Relaxed structures: P41212 Ti5Si4(100) on F-43m AlSb(110)

2 cells of Ti5Si4(100) on 6 of AlSb(110), with [001] along [001]; the film is strained by +1.5% and −2.1% in the plane and +0.4% along its normal. The learned potential PET-MAD placed the film on the substrate, for up to three pairs of terminations. DFT then relaxed up to 6 Å on each side of the interface, with the rest of the substrate held and the rest of the film rigid, and the same atoms of each slab alone.

The strained slab of P41212 Ti5Si4(100) alone (64 Si and 80 Ti atoms), relaxed in r2SCAN+rVV10:
144
Lattice="0 12.3304 0 -13.0783 0 0 0 0 25.92" pbc="T T F"
Si -7.128 4.205 6.574
Si -0.589 4.205 6.574
Ti -8.336 1.978 6.906
Ti -1.797 1.978 6.906
Ti -10.584 7.563 6.938
Ti -4.046 7.562 6.939
Ti -11.554 2.939 7.23
Ti -5.015 2.939 7.23
Si -11.115 10.027 7.202
Si -4.576 10.027 7.202
Ti -6.987 9.024 7.351
Ti -0.449 9.025 7.351
Si -8.098 11.668 7.721
Si -1.559 11.668 7.721
Ti -9.255 4.873 7.821
Ti -2.716 4.873 7.821
Ti -10.451 0.217 8.013
Ti -3.912 0.217 8.013
Si -12.938 0.987 8.172
Si -6.399 0.987 8.172
Ti -12.716 6.091 8.167
Ti -6.177 6.091 8.167
Si -8.593 7.367 8.347
Si -2.054 7.367 8.347
Si -9.619 2.52 8.916
Si -3.08 2.52 8.916
Si -11.623 8.508 8.972
Si -5.084 8.508 8.972
Ti -7.187 3.325 9.139
Ti -0.648 3.325 9.139
Ti -12.593 10.931 9.145
Ti -6.054 10.931 9.145
Ti -9.325 9.876 9.261
Ti -2.786 9.876 9.261
Si -11.221 4.311 9.355
Si -4.682 4.311 9.355
Si -8.084 5.606 9.971
Si -1.544 5.606 9.971
Ti -8.326 0.633 10.217
Ti -1.787 0.633 10.217
Ti -11.645 1.817 10.202
Ti -5.106 1.816 10.202
Ti -10.375 6.789 10.345
Ti -3.836 6.789 10.345
Ti -7.089 7.971 10.286
Ti -0.55 7.971 10.285
Si -10.668 11.795 10.544
Si -4.129 11.795 10.544
Si -7.405 10.445 11.18
Si -0.866 10.445 11.18
Ti -9.331 3.703 11.301
Ti -2.792 3.703 11.301
Ti -12.652 4.835 11.273
Ti -6.113 4.835 11.273
Ti -11.502 9.492 11.428
Ti -4.962 9.492 11.428
Si -7.01 2.381 11.646
Si -0.471 2.381 11.646
Si -9.046 8.725 11.621
Si -2.507 8.725 11.621
Si -10.285 1.184 12.222
Si -3.746 1.184 12.222
Si -12.338 7.189 12.281
Si -5.799 7.189 12.281
Ti -8.233 6.411 12.469
Ti -1.694 6.411 12.469
Ti -9.379 11.074 12.599
Ti -2.84 11.074 12.599
Ti -12.605 12.179 12.579
Ti -6.066 12.179 12.579
Si -10.688 5.475 12.662
Si -4.149 5.475 12.662
Si -7.401 4.102 13.308
Si -0.862 4.102 13.308
Ti -8.392 1.758 13.645
Ti -1.853 1.758 13.645
Ti -11.598 2.932 13.635
Ti -5.059 2.932 13.635
Ti -10.323 7.922 13.582
Ti -3.784 7.922 13.582
Ti -7.117 9.098 13.592
Ti -0.578 9.098 13.592
Si -11.313 10.266 13.915
Si -4.774 10.266 13.915
Si -8.002 11.627 14.52
Si -1.463 11.627 14.52
Ti -9.33 4.927 14.624
Ti -2.791 4.927 14.624
Ti -12.636 6.01 14.64
Ti -6.097 6.01 14.64
Ti -10.47 0.239 14.711
Ti -3.931 0.239 14.711
Si -12.903 1.031 14.931
Si -6.364 1.031 14.931
Si -8.404 7.363 15.011
Si -1.865 7.363 15.011
Si -9.688 2.551 15.561
Si -3.149 2.551 15.561
Si -11.73 8.567 15.589
Si -5.191 8.567 15.589
Ti -7.222 3.326 15.789
Ti -0.683 3.326 15.789
Ti -9.375 9.877 15.889
Ti -2.835 9.877 15.889
Si -11.312 4.278 16.029
Si -4.773 4.278 16.029
Ti -12.614 11.001 15.958
Ti -6.074 11.001 15.958
Si -7.991 5.636 16.665
Si -1.452 5.636 16.665
Ti -8.305 0.629 16.788
Ti -1.766 0.629 16.788
Ti -10.34 6.829 16.886
Ti -3.801 6.829 16.886
Ti -11.668 1.824 16.959
Ti -5.129 1.824 16.959
Ti -7.078 7.993 17.083
Ti -0.539 7.993 17.083
Si -10.604 11.799 17.179
Si -4.065 11.799 17.179
Ti -9.372 3.777 17.797
Ti -2.833 3.777 17.797
Si -7.525 10.5 17.922
Si -0.986 10.5 17.922
Ti -12.64 4.736 18.054
Ti -6.101 4.736 18.054
Ti -11.564 9.581 18.138
Ti -5.025 9.581 18.138
Si -7.215 2.381 18.335
Si -0.676 2.381 18.335
Si -9.212 8.715 18.367
Si -2.673 8.715 18.367
Si -10.017 1.205 18.824
Si -3.478 1.205 18.824
Ti -12.468 12.297 18.845
Ti -5.929 12.297 18.845
Si -12.15 7.111 18.972
Si -5.611 7.111 18.972
Ti -8.214 6.445 19.082
Ti -1.675 6.445 19.082
Si -10.527 5.456 19.288
Si -3.988 5.456 19.288
Ti -9.523 11.109 19.284
Ti -2.984 11.109 19.284

The interface (66 Al, 66 Sb, 64 Si and 80 Ti atoms), relaxed in r2SCAN+rVV10:
276
Lattice="0 12.3304 0 -13.0783 0 0 0 0 50.4" pbc="T T F"
Sb -10.903 1.735 6.912
Sb -6.543 1.735 6.912
Sb -2.184 1.735 6.912
Sb -10.903 7.9 6.912
Sb -6.543 7.9 6.912
Sb -2.184 7.9 6.912
Al -8.726 0.486 7.722
Al -4.366 0.486 7.722
Al -0.007 0.486 7.722
Al -8.726 6.652 7.722
Al -4.366 6.652 7.722
Al -0.007 6.652 7.722
Al -10.896 3.056 9.24
Al -6.537 3.056 9.24
Al -2.177 3.056 9.24
Al -10.896 9.221 9.24
Al -6.537 9.221 9.24
Al -2.177 9.221 9.24
Sb -13.076 4.606 9.378
Sb -8.717 4.606 9.378
Sb -4.357 4.606 9.378
Sb -13.076 10.772 9.378
Sb -8.717 10.772 9.378
Sb -4.357 10.772 9.378
Al -8.72 0.02 11.538
Al -4.36 0.02 11.538
Al -0.001 0.02 11.538
Sb -10.897 1.57 11.492
Sb -6.538 1.57 11.492
Sb -2.178 1.57 11.492
Al -8.72 6.186 11.538
Al -4.36 6.186 11.538
Al -0.001 6.186 11.538
Sb -10.897 7.736 11.492
Sb -6.538 7.736 11.492
Sb -2.178 7.736 11.492
Al -10.899 3.083 13.695
Al -6.539 3.083 13.695
Al -2.18 3.083 13.695
Sb -8.719 4.624 13.695
Sb -4.359 4.624 13.695
Sb 0 4.624 13.695
Al -10.899 9.248 13.695
Al -6.539 9.248 13.695
Al -2.18 9.248 13.695
Sb -8.719 10.789 13.695
Sb -4.359 10.789 13.695
Sb 0 10.789 13.695
Al -8.719 0 15.875
Al -4.359 0 15.875
Al 0 0 15.875
Sb -10.899 1.541 15.875
Sb -6.539 1.541 15.875
Sb -2.18 1.541 15.875
Al -8.719 6.165 15.875
Al -4.359 6.165 15.875
Al 0 6.165 15.875
Sb -10.899 7.707 15.875
Sb -6.539 7.707 15.875
Sb -2.18 7.707 15.875
Al -10.899 3.083 18.054
Al -6.539 3.083 18.054
Al -2.18 3.083 18.054
Sb -8.719 4.624 18.054
Sb -4.359 4.624 18.054
Sb 0 4.624 18.054
Al -10.899 9.248 18.054
Al -6.539 9.248 18.054
Al -2.18 9.248 18.054
Sb -8.719 10.789 18.054
Sb -4.359 10.789 18.054
Sb 0 10.789 18.054
Al -8.719 0 20.234
Al -4.359 0 20.234
Al 0 0 20.234
Sb -10.899 1.541 20.234
Sb -6.539 1.541 20.234
Sb -2.18 1.541 20.234
Al -8.719 6.165 20.234
Al -4.359 6.165 20.234
Al 0 6.165 20.234
Sb -10.899 7.707 20.234
Sb -6.539 7.707 20.234
Sb -2.18 7.707 20.234
Al -10.899 3.083 22.414
Al -6.539 3.083 22.414
Al -2.18 3.083 22.414
Sb -8.719 4.624 22.414
Sb -4.359 4.624 22.414
Sb 0 4.624 22.414
Al -10.899 9.248 22.414
Al -6.539 9.248 22.414
Al -2.18 9.248 22.414
Sb -8.719 10.789 22.414
Sb -4.359 10.789 22.414
Sb 0 10.789 22.414
Sb -6.531 7.596 24.449
Al -4.426 0.046 24.548
Al -13.052 0.095 24.529
Sb -2.223 1.537 24.535
Sb -10.827 1.551 24.548
Sb -10.88 7.628 24.52
Al -8.706 6.093 24.642
Al -4.318 6.141 24.621
Al -0.018 6.165 24.627
Al -8.71 12.26 24.645
Sb -6.609 1.592 24.664
Sb -2.173 7.759 24.657
Al -2.373 3.328 26.491
Al -6.595 9.242 26.462
Al -10.941 9.253 26.59
Al -10.754 3.135 26.675
Sb -13.059 4.447 26.743
Sb -4.385 10.719 26.653
Sb -13.016 10.864 26.664
Sb -4.562 4.752 26.9
Al -2.073 9.286 26.937
Sb -8.734 10.742 26.892
Sb -8.662 4.775 27.012
Al -6.579 2.892 27.083
Sb -2.327 1.408 28.285
Al -4.899 0.323 28.415
Sb -10.51 1.192 28.501
Sb -2.371 6.888 28.579
Sb -11.745 7.7 28.655
Sb -5.904 7.964 28.709
Al -0.033 0.234 28.767
Al -9.138 6.578 29.034
Al -7.293 1.105 29.142
Al -0.032 5.362 29.233
Si -1.711 9.185 29.523
Si -8.158 8.998 29.663
Ti -9.309 11.273 29.709
Al -4.91 5.69 29.838
Ti -2.932 11.363 29.812
Sb -5.407 3.032 29.883
Ti -12.547 10.22 30.134
Ti -6.017 10.389 30.176
Ti -3.821 8.232 30.707
Si -9.18 1.566 30.841
Si -2.616 1.55 30.838
Ti -10.256 8.305 30.806
Ti -11.531 0.634 30.984
Ti -0.635 7.295 31.021
Ti -5.007 0.565 31.089
Ti -7.136 7.133 31.211
Si -0.892 12.225 31.188
Si -2.972 5.774 31.347
Si -7.514 12.166 31.317
Si -9.658 5.75 31.36
Si -12.529 4.739 31.666
Si -10.607 10.682 31.807
Si -6.127 4.735 31.868
Si -4.067 10.611 31.88
Ti -7.083 2.299 32.055
Ti -0.517 2.352 32.059
Ti -8.188 9.823 32.108
Ti -1.639 9.857 32.051
Ti -10.355 3.282 32.347
Si -12.201 8.917 32.347
Si -5.682 8.902 32.335
Ti -3.819 3.297 32.352
Si -9.104 7.539 32.939
Si -2.554 7.585 32.868
Ti -12.643 11.368 33.147
Ti -9.378 0.208 33.204
Ti -2.84 0.212 33.209
Ti -1.474 5.248 33.221
Ti -6.093 11.345 33.2
Ti -8.079 5.234 33.276
Ti -11.416 6.429 33.322
Ti -4.843 6.42 33.318
Si -11.732 1.41 33.485
Si -5.191 1.406 33.516
Si -8.402 2.765 34.133
Si -1.856 2.776 34.111
Ti -7.13 8.371 34.235
Ti -0.601 8.377 34.221
Ti -10.345 9.509 34.243
Ti -12.505 3.728 34.336
Ti -3.793 9.493 34.26
Ti -5.961 3.722 34.359
Si -10.051 4.483 34.597
Si -3.482 4.499 34.591
Si -8.017 10.82 34.613
Si -1.468 10.829 34.6
Si -6.797 6.018 35.247
Si -0.257 6.024 35.235
Si -11.309 12.034 35.166
Si -4.764 12.043 35.191
Ti -9.247 6.8 35.431
Ti -2.703 6.812 35.412
Ti -7.085 1.022 35.535
Ti -0.545 1.028 35.522
Ti -10.389 2.119 35.526
Ti -3.841 2.136 35.532
Si -11.693 7.739 35.614
Si -5.154 7.739 35.614
Si -8.405 9.111 36.259
Si -1.866 9.111 36.259
Ti -8.121 4.116 36.544
Ti -1.582 4.116 36.544
Ti -11.328 5.291 36.534
Ti -4.788 5.291 36.534
Ti -12.602 10.281 36.586
Ti -6.063 10.281 36.586
Ti -9.396 11.455 36.596
Ti -2.857 11.455 36.596
Si -12.317 2.947 36.867
Si -5.778 2.947 36.867
Si -9.031 1.57 37.517
Si -2.492 1.57 37.517
Ti -7.115 7.204 37.6
Ti -0.576 7.204 37.6
Ti -10.337 8.304 37.577
Ti -3.798 8.304 37.577
Ti -11.485 0.639 37.71
Ti -4.945 0.639 37.71
Si -9.423 5.872 37.948
Si -2.884 5.872 37.948
Si -7.373 12.175 37.91
Si -0.833 12.175 37.91
Si -12.719 4.663 38.509
Si -6.18 4.663 38.509
Si -10.701 10.663 38.541
Si -4.162 10.663 38.541
Ti -10.387 3.331 38.83
Ti -3.848 3.331 38.83
Ti -8.239 9.886 38.762
Ti -1.7 9.886 38.762
Ti -7.057 2.212 38.895
Ti -0.518 2.212 38.895
Si -12.329 8.936 38.992
Si -5.79 8.936 38.992
Si -9.017 7.585 39.639
Si -2.477 7.585 39.639
Ti -9.312 0.254 39.784
Ti -2.773 0.254 39.784
Ti -11.378 6.382 39.907
Ti -4.839 6.382 39.907
Ti -8.065 5.219 39.952
Ti -1.526 5.219 39.952
Ti -12.687 11.384 39.978
Ti -6.148 11.384 39.978
Si -11.611 1.41 40.19
Si -5.072 1.41 40.19
Si -8.489 2.721 40.816
Si -1.95 2.721 40.816
Ti -10.425 9.419 40.789
Ti -3.885 9.419 40.789
Ti -12.533 3.714 41.003
Ti -5.994 3.714 41.003
Ti -7.111 8.509 41.026
Ti -0.572 8.509 41.026
Si -10.105 4.501 41.203
Si -3.566 4.501 41.203
Si -8.247 10.824 41.326
Si -1.708 10.824 41.326
Si -11.018 12.037 41.816
Si -4.479 12.037 41.816
Ti -6.908 1.055 41.969
Ti -0.368 1.055 41.969
Si -6.76 6.094 41.962
Si -0.221 6.094 41.962
Ti -9.247 6.77 42.109
Ti -2.708 6.77 42.109
Ti -10.486 2.181 42.339
Ti -3.946 2.181 42.339
Si -11.574 7.667 42.374
Si -5.035 7.667 42.374
Ti -8.153 4.169 42.9
Ti -1.614 4.169 42.9
Ti -11.314 5.091 43.227
Ti -4.775 5.091 43.227
Si -12.59 2.909 43.541
Si -6.051 2.909 43.541

The strained slab of P41212 Ti5Si4(100) alone (64 Si and 80 Ti atoms), relaxed in r2SCAN+rVV10:
144
Lattice="0 12.3304 0 -13.0783 0 0 0 0 28" pbc="T T F"
Si -8.12 9.095 6.951
Si -1.581 9.095 6.951
Ti -9.396 11.268 7.329
Ti -2.857 11.268 7.329
Ti -12.566 10.362 7.653
Ti -6.026 10.362 7.653
Si -9.167 1.518 8.208
Si -2.628 1.518 8.208
Ti -10.208 8.391 8.185
Ti -3.669 8.391 8.185
Ti -11.483 0.637 8.43
Ti -4.944 0.637 8.43
Ti -7.326 7.258 8.597
Ti -0.786 7.258 8.597
Si -7.437 12.279 8.593
Si -0.898 12.279 8.593
Si -9.729 5.927 8.739
Si -3.19 5.927 8.739
Si -12.481 4.65 9.238
Si -5.942 4.65 9.238
Si -10.634 10.702 9.343
Si -4.095 10.702 9.343
Ti -7.075 2.359 9.499
Ti -0.536 2.358 9.499
Ti -8.207 9.896 9.543
Ti -1.668 9.896 9.543
Si -12.23 8.894 9.728
Si -5.691 8.894 9.728
Ti -10.297 3.274 9.753
Ti -3.758 3.274 9.753
Si -9.146 7.604 10.383
Si -2.607 7.604 10.383
Ti -8.043 5.264 10.579
Ti -1.504 5.264 10.579
Ti -12.666 11.391 10.605
Ti -6.127 11.391 10.605
Ti -9.349 0.231 10.655
Ti -2.81 0.231 10.655
Ti -11.425 6.433 10.775
Ti -4.885 6.433 10.775
Si -11.713 1.422 10.908
Si -5.174 1.422 10.908
Si -8.396 2.784 11.553
Si -1.857 2.784 11.553
Ti -7.142 8.391 11.652
Ti -0.602 8.391 11.652
Ti -10.353 9.534 11.722
Ti -3.814 9.534 11.722
Ti -12.494 3.736 11.798
Ti -5.955 3.736 11.798
Si -10.027 4.514 12.015
Si -3.487 4.514 12.015
Si -8.019 10.841 12.049
Si -1.48 10.841 12.049
Si -11.316 12.055 12.612
Si -4.777 12.055 12.612
Si -6.817 6.03 12.653
Si -0.278 6.03 12.653
Ti -9.254 6.824 12.87
Ti -2.715 6.824 12.87
Ti -7.085 1.048 12.961
Ti -0.546 1.048 12.961
Ti -10.384 2.147 12.954
Ti -3.845 2.147 12.954
Si -11.702 7.756 13.047
Si -5.163 7.756 13.047
Si -8.414 9.129 13.693
Si -1.875 9.129 13.693
Ti -8.131 4.133 13.977
Ti -1.592 4.133 13.977
Ti -11.337 5.308 13.967
Ti -4.798 5.308 13.967
Ti -12.612 10.299 14.019
Ti -6.072 10.299 14.019
Ti -9.406 11.473 14.03
Ti -2.866 11.473 14.03
Si -12.327 2.965 14.3
Si -5.787 2.965 14.3
Si -9.04 1.587 14.951
Si -2.501 1.587 14.951
Ti -7.124 7.221 15.033
Ti -0.585 7.221 15.033
Ti -10.346 8.321 15.01
Ti -3.807 8.321 15.01
Ti -11.494 0.656 15.143
Ti -4.955 0.656 15.143
Si -7.382 12.193 15.343
Si -0.843 12.193 15.343
Si -9.432 5.89 15.381
Si -2.893 5.89 15.381
Si -12.728 4.681 15.942
Si -6.189 4.681 15.942
Si -10.711 10.681 15.974
Si -4.171 10.681 15.974
Ti -8.248 9.903 16.196
Ti -1.709 9.903 16.196
Ti -7.066 2.229 16.328
Ti -0.527 2.229 16.328
Ti -10.397 3.348 16.263
Ti -3.857 3.348 16.263
Si -12.339 8.953 16.425
Si -5.799 8.953 16.425
Si -9.026 7.603 17.072
Si -2.487 7.603 17.072
Ti -9.321 0.271 17.217
Ti -2.782 0.271 17.217
Ti -11.387 6.399 17.34
Ti -4.848 6.399 17.34
Ti -8.074 5.236 17.386
Ti -1.535 5.236 17.386
Ti -12.696 11.401 17.411
Ti -6.157 11.401 17.411
Si -11.62 1.427 17.623
Si -5.081 1.427 17.623
Si -8.499 2.739 18.25
Si -1.959 2.739 18.25
Ti -10.434 9.436 18.223
Ti -3.895 9.436 18.223
Ti -12.542 3.731 18.437
Ti -6.003 3.731 18.437
Ti -7.12 8.526 18.459
Ti -0.581 8.526 18.459
Si -10.115 4.518 18.636
Si -3.575 4.518 18.636
Si -8.256 10.841 18.759
Si -1.717 10.841 18.759
Si -11.027 12.055 19.249
Si -4.488 12.055 19.249
Ti -6.917 1.072 19.402
Ti -0.378 1.072 19.402
Si -6.769 6.112 19.395
Si -0.23 6.112 19.395
Ti -9.256 6.787 19.542
Ti -2.717 6.787 19.542
Ti -10.495 2.199 19.772
Ti -3.956 2.199 19.772
Si -11.584 7.684 19.808
Si -5.044 7.684 19.808
Ti -8.163 4.186 20.333
Ti -1.623 4.186 20.333
Ti -11.323 5.108 20.66
Ti -4.784 5.108 20.66
Si -12.599 2.926 20.974
Si -6.06 2.926 20.974

The interface (66 Al, 66 Sb, 64 Si and 80 Ti atoms), relaxed in r2SCAN+rVV10:
276
Lattice="0 12.3304 0 -13.0783 0 0 0 0 50.4" pbc="T T F"
Sb -10.903 1.735 7.159
Sb -6.543 1.735 7.159
Sb -2.184 1.735 7.159
Sb -10.903 7.9 7.159
Sb -6.543 7.9 7.159
Sb -2.184 7.9 7.159
Al -8.726 0.486 7.969
Al -4.366 0.486 7.969
Al -0.007 0.486 7.969
Al -8.726 6.652 7.969
Al -4.366 6.652 7.969
Al -0.007 6.652 7.969
Al -10.896 3.056 9.487
Al -6.537 3.056 9.487
Al -2.177 3.056 9.487
Al -10.896 9.221 9.487
Al -6.537 9.221 9.487
Al -2.177 9.221 9.487
Sb -13.076 4.606 9.626
Sb -8.717 4.606 9.626
Sb -4.357 4.606 9.626
Sb -13.076 10.772 9.626
Sb -8.717 10.772 9.626
Sb -4.357 10.772 9.626
Sb -10.897 1.57 11.74
Sb -6.538 1.57 11.74
Sb -2.178 1.57 11.74
Sb -10.897 7.736 11.74
Sb -6.538 7.736 11.74
Sb -2.178 7.736 11.74
Al -8.72 0.02 11.785
Al -4.36 0.02 11.785
Al -0.001 0.02 11.785
Al -8.72 6.186 11.785
Al -4.36 6.186 11.785
Al -0.001 6.186 11.785
Al -10.899 3.083 13.942
Al -6.539 3.083 13.942
Al -2.18 3.083 13.942
Sb -8.719 4.624 13.942
Sb -4.359 4.624 13.942
Sb 0 4.624 13.942
Al -10.899 9.248 13.942
Al -6.539 9.248 13.942
Al -2.18 9.248 13.942
Sb -8.719 10.789 13.942
Sb -4.359 10.789 13.942
Sb 0 10.789 13.942
Al -8.719 0 16.122
Al -4.359 0 16.122
Al 0 0 16.122
Sb -10.899 1.541 16.122
Sb -6.539 1.541 16.122
Sb -2.18 1.541 16.122
Al -8.719 6.165 16.122
Al -4.359 6.165 16.122
Al 0 6.165 16.122
Sb -10.899 7.707 16.122
Sb -6.539 7.707 16.122
Sb -2.18 7.707 16.122
Al -10.899 3.083 18.302
Al -6.539 3.083 18.302
Al -2.18 3.083 18.302
Sb -8.719 4.624 18.302
Sb -4.359 4.624 18.302
Sb 0 4.624 18.302
Al -10.899 9.248 18.302
Al -6.539 9.248 18.302
Al -2.18 9.248 18.302
Sb -8.719 10.789 18.302
Sb -4.359 10.789 18.302
Sb 0 10.789 18.302
Al -8.719 0 20.481
Al -4.359 0 20.481
Al 0 0 20.481
Sb -10.899 1.541 20.481
Sb -6.539 1.541 20.481
Sb -2.18 1.541 20.481
Al -8.719 6.165 20.481
Al -4.359 6.165 20.481
Al 0 6.165 20.481
Sb -10.899 7.707 20.481
Sb -6.539 7.707 20.481
Sb -2.18 7.707 20.481
Al -10.899 3.083 22.661
Al -6.539 3.083 22.661
Al -2.18 3.083 22.661
Sb -8.719 4.624 22.661
Sb -4.359 4.624 22.661
Sb 0 4.624 22.661
Al -10.899 9.248 22.661
Al -6.539 9.248 22.661
Al -2.18 9.248 22.661
Sb -8.719 10.789 22.661
Sb -4.359 10.789 22.661
Sb 0 10.789 22.661
Al -0.044 0.035 24.835
Sb -10.904 1.507 24.799
Sb -6.551 1.555 24.819
Sb -2.248 1.556 24.83
Al -8.749 6.18 24.824
Al -0.007 6.161 24.805
Sb -10.919 7.713 24.834
Sb -6.579 7.686 24.796
Sb -2.174 7.657 24.824
Al -4.39 12.325 24.798
Al -4.392 6.16 24.917
Al -8.716 12.301 24.931
Sb -4.309 10.48 26.736
Al -10.959 3.168 26.855
Al -6.483 3.206 26.937
Al -2.482 3.205 26.921
Sb -0.162 4.542 26.903
Al -6.649 9.235 26.95
Sb -8.753 4.653 27.022
Al -2.044 9.144 27.03
Al -10.913 9.254 27.011
Sb -13.072 10.838 27.017
Sb -4.482 4.928 27.331
Sb -8.763 10.847 27.269
Sb -6.445 1.053 28.535
Al -4.281 11.899 28.872
Sb -11.119 1.641 29.01
Sb -7.288 7.606 29.012
Sb -2.649 1.624 29.055
Al -0.063 6.009 29.086
Sb -10.982 7.57 29.093
Sb -2.249 7.652 29.365
Al -12.706 11.591 29.575
Al -8.445 4.667 29.728
Al -9.017 0.118 29.755
Al -4.805 6.438 30.041
Ti -0.412 2.22 30.525
Si -12.533 9.139 30.493
Ti -7.207 2.378 30.617
Ti -8.271 9.843 30.613
Si -5.845 9.004 30.662
Ti -1.742 10.026 30.757
Ti -3.923 3.47 30.887
Si -10.757 10.706 30.893
Si -6.345 4.675 31.018
Si -4.221 10.686 30.985
Ti -10.48 3.442 31.073
Si -12.971 4.683 31.129
Ti -4.932 0.787 31.513
Si -2.724 5.774 31.616
Si -9.479 5.884 31.575
Si -7.27 12.159 31.567
Si -0.794 12.204 31.672
Ti -11.47 0.677 31.788
Ti -10.398 8.335 31.809
Ti -3.739 8.265 31.784
Ti -7.129 7.172 31.995
Ti -0.603 7.242 32.026
Si -8.979 1.591 32.101
Si -2.347 1.699 32.069
Si -5.84 2.938 32.642
Si -12.423 2.919 32.71
Ti -9.394 11.467 32.85
Ti -4.818 5.326 32.907
Ti -2.86 11.544 32.906
Ti -11.386 5.245 33.038
Ti -12.617 10.249 33.018
Ti -6.119 10.279 32.952
Ti -8.152 4.103 33.082
Ti -1.615 4.081 33.111
Si -8.461 9.102 33.172
Si -1.921 9.155 33.231
Si -11.713 7.743 33.83
Si -5.165 7.776 33.83
Ti -3.877 2.143 33.913
Ti -7.133 1.039 33.98
Ti -10.436 2.168 33.965
Ti -0.572 1.037 34.055
Ti -9.263 6.811 34.079
Ti -2.727 6.826 34.077
Si -6.791 6.039 34.308
Si -0.282 6.056 34.326
Si -11.286 12.04 34.329
Si -4.784 12.055 34.312
Si -8.071 10.821 34.887
Si -1.53 10.838 34.907
Si -10.103 4.511 34.992
Si -3.578 4.514 34.955
Ti -6.016 3.724 35.143
Ti -12.564 3.727 35.173
Ti -7.144 8.401 35.242
Ti -10.392 9.505 35.218
Ti -3.844 9.513 35.243
Ti -0.606 8.417 35.252
Si -8.479 2.779 35.376
Si -1.963 2.786 35.394
Si -11.706 1.422 35.98
Si -5.167 1.422 35.98
Ti -9.364 0.252 36.306
Ti -2.825 0.252 36.306
Ti -8.089 5.242 36.254
Ti -1.55 5.242 36.254
Ti -11.422 6.418 36.264
Ti -4.883 6.418 36.264
Ti -12.697 11.408 36.317
Ti -6.158 11.408 36.317
Si -9.079 7.586 36.587
Si -2.54 7.586 36.587
Si -12.332 8.963 37.238
Si -5.793 8.963 37.238
Ti -7.099 2.229 37.297
Ti -0.56 2.229 37.297
Ti -10.416 3.33 37.32
Ti -3.877 3.33 37.32
Ti -8.246 9.895 37.43
Ti -1.707 9.895 37.43
Si -10.682 10.676 37.619
Si -4.143 10.676 37.619
Si -12.737 4.671 37.678
Si -6.198 4.671 37.678
Si -9.476 5.859 38.242
Si -2.936 5.859 38.242
Si -7.431 12.208 38.264
Si -0.892 12.208 38.264
Ti -11.526 0.653 38.46
Ti -4.987 0.653 38.46
Ti -7.15 7.195 38.569
Ti -0.611 7.195 38.569
Ti -10.365 8.316 38.615
Ti -3.826 8.316 38.615
Si -9.078 1.593 38.694
Si -2.538 1.593 38.694
Si -12.343 2.949 39.356
Si -5.804 2.949 39.356
Ti -12.642 10.284 39.527
Ti -6.103 10.284 39.527
Ti -9.391 11.464 39.599
Ti -2.852 11.464 39.599
Ti -8.157 4.114 39.669
Ti -1.618 4.114 39.669
Ti -11.374 5.307 39.68
Ti -4.835 5.307 39.68
Si -8.399 9.101 39.922
Si -1.86 9.101 39.922
Si -11.797 7.794 40.527
Si -5.258 7.794 40.527
Ti -7.16 1.058 40.611
Ti -0.621 1.058 40.611
Ti -10.422 2.09 40.715
Ti -3.883 2.09 40.715
Ti -9.296 6.815 40.737
Ti -2.757 6.815 40.737
Si -11.398 11.998 40.908
Si -4.859 11.998 40.908
Si -6.868 6.012 40.965
Si -0.329 6.012 40.965
Si -7.894 10.861 41.559
Si -1.355 10.861 41.559
Si -10.078 4.467 41.694
Si -3.539 4.467 41.694
Ti -10.305 9.559 41.706
Ti -3.766 9.559 41.706
Ti -12.565 3.715 41.873
Ti -6.026 3.715 41.873
Ti -7.212 8.373 42.056
Ti -0.673 8.373 42.056
Si -8.389 2.823 42.179
Si -1.85 2.823 42.179
Ti -9.538 0.154 42.558
Ti -2.998 0.154 42.558
Ti -11.449 6.413 42.644
Ti -4.91 6.413 42.644
Si -11.931 1.213 42.666
Si -5.392 1.213 42.666
Ti -8.121 5.454 42.98
Ti -1.582 5.454 42.98
Ti -12.416 11.069 42.954
Ti -5.877 11.069 42.954
Si -9.337 7.686 43.264
Si -2.798 7.686 43.264
